Relaxed structures from a DFT study of the aqueous cleavage of the Si-F bond of Si(OSiH3)3-F (a cluster model of fluorinated SiO2) by water (helped by F⁻); 3 further explicit waters

They can include metastable forms and fragments. Learned potentials proposed many of the starting structures.

The reactants' complex (2 F, 17 H, 7 O and 4 Si atoms, charge -1, singlet), relaxed in B3LYP-D4 in a continuum of water:
30
pbc="F F F"
Si -0.666 2.581 -1.317
O 0.84 1.913 -1.453
Si 1.671 0.557 -1.701
O 2.549 0.101 -0.431
Si 2.961 -1.107 0.615
O 0.833 -0.632 -2.391
Si -0.387 -1.742 -2.273
F 2.767 0.964 -2.819
O -2.332 1.605 2.837
F -0.342 -0.174 0.176
O -0.492 -2.274 1.747
O 0.388 1.375 2.147
O -2.91 0.113 0.515
H -1.005 2.812 0.101
H -1.674 1.714 -1.964
H -0.616 3.884 -2.021
H 4.439 -1.213 0.62
H 2.488 -0.767 1.974
H 2.37 -2.388 0.168
H -0.147 -2.694 -1.169
H -1.706 -1.091 -2.151
H -0.351 -2.493 -3.554
H -1.357 1.585 2.713
H -2.657 1.087 2.067
H -0.41 -1.503 1.126
H -0.129 -3.021 1.251
H 0.898 0.817 2.751
H 0.161 0.781 1.379
H -3.246 -0.771 0.722
H -1.938 -0.019 0.334

The products' complex (2 F, 17 H, 7 O and 4 Si atoms, charge -1, singlet), relaxed in B3LYP-D4 in a continuum of water:
30
pbc="F F F"
Si -0.22 -2.109 2.571
O 0.004 -0.865 1.494
Si -0.88 0.194 0.614
O -2.445 -0.025 0.953
Si -3.978 -0.444 0.514
O -0.6 -0.134 -0.964
Si -0.537 -1.462 -1.964
F 1.969 2.487 1.117
O 0.956 1.846 -2.478
F 2.191 3.692 -0.844
O 2.941 -0.132 -1.976
O 2.799 -0.067 0.837
O -0.49 1.72 0.956
H -1.092 -3.14 1.963
H -0.845 -1.592 3.811
H 1.116 -2.671 2.864
H -4.23 -1.845 0.922
H -4.13 -0.312 -0.954
H -4.922 0.461 1.207
H -1.869 -2.112 -1.98
H 0.475 -2.418 -1.463
H -0.183 -0.981 -3.315
H 1.332 2.561 -1.924
H 0.307 1.396 -1.908
H 2.895 -0.148 -0.994
H 2.289 0.556 -2.23
H 2.599 0.888 0.974
H 1.977 -0.515 1.105
H 2.112 3.161 0.057
H 0.462 2.01 1.035

An intermediate (2 F, 17 H, 7 O and 4 Si atoms, charge -1, singlet), relaxed in B3LYP-D4 in a continuum of water:
30
pbc="F F F"
Si -0.019 2.539 3.389
O -0.745 1.386 2.464
Si -0.357 0.668 1.018
O 0.575 -0.707 0.976
Si 2.193 -0.973 0.844
O -0.882 1.344 -0.421
Si -0.228 2.556 -1.343
F 1.099 1.657 0.923
O 0.248 -3.603 -1.281
F -1.776 -0.284 1.098
O 0.588 -1.317 -2.787
O -2.172 -2.628 -0.314
O -1.995 -0.546 -2.203
H -0.883 2.733 4.58
H 0.092 3.831 2.67
H 1.326 2.111 3.846
H 2.379 -2.446 0.82
H 2.94 -0.421 2
H 2.74 -0.411 -0.415
H -1.178 2.764 -2.463
H 1.087 2.17 -1.907
H -0.104 3.818 -0.579
H 0.486 -2.8 -1.808
H -0.329 -0.978 -2.633
H 1.171 -0.647 -2.398
H -2.195 -1.335 -1.649
H -1.297 -3.012 -0.557
H -1.97 -1.902 0.309
H -1.758 0.139 -1.543
H 0.964 -3.709 -0.638

An intermediate (2 F, 17 H, 7 O and 4 Si atoms, charge -1, singlet), relaxed in B3LYP-D4 in a continuum of water:
30
pbc="F F F"
Si 1.563 -0.683 3.109
O 1.123 -0.802 1.526
Si 0.854 0.286 0.312
O 1.958 0.616 -0.875
Si 3.152 1.733 -1.079
O -0.647 1.004 0.204
Si -1.134 2.573 0.409
F 1.453 1.593 1.284
O 0.282 -1.127 -0.713
F -1.313 -2.803 0.106
O -0.981 -0.638 -2.976
O -2.75 -2.502 -2.064
O -2.551 -0.887 1.464
H 1.493 -2.05 3.677
H 2.95 -0.175 3.246
H 0.638 0.201 3.858
H 3.77 1.462 -2.4
H 4.191 1.607 -0.028
H 2.611 3.113 -1.076
H -1.148 2.952 1.842
H -2.515 2.656 -0.123
H -0.259 3.5 -0.346
H -0.359 -1.838 -0.31
H -0.101 -0.89 -1.611
H -0.545 -0.973 -3.774
H -1.692 -1.3 -2.766
H -3.603 -2.124 -1.801
H -2.26 -2.662 -1.212
H -2.017 -0.162 1.095
H -2.162 -1.68 1.022

An intermediate (2 F, 17 H, 7 O and 4 Si atoms, charge -1, singlet), relaxed in B3LYP-D4 in a continuum of water:
30
pbc="F F F"
Si 1.789 2.051 1.452
O 0.196 1.955 1.058
Si -0.818 0.721 0.586
O -1.499 -0.269 1.748
Si -2.829 -0.196 2.71
O 0.516 -0.424 0.399
Si 0.738 -1.834 1.217
F -2.176 1.8 0.72
O 2.14 -0.276 -1.73
F 1.617 -2.259 -2.951
O -1.172 0.548 -1.063
O 0.669 1.74 -2.789
O -1.12 -1.963 -2.302
H 2.166 1.05 2.481
H 2.663 1.881 0.266
H 2.012 3.408 2.01
H -2.797 -1.4 3.576
H -2.817 1.011 3.573
H -4.083 -0.216 1.916
H 2.006 -2.412 0.697
H -0.341 -2.823 0.977
H 0.898 -1.635 2.679
H 1.752 0.486 -2.232
H 1.866 -1.388 -2.424
H -1.986 1.013 -1.312
H 1.57 -0.316 -0.911
H 0.388 1.604 -3.706
H -0.057 1.364 -2.239
H -1.099 -1.09 -1.854
H -0.192 -2.13 -2.555
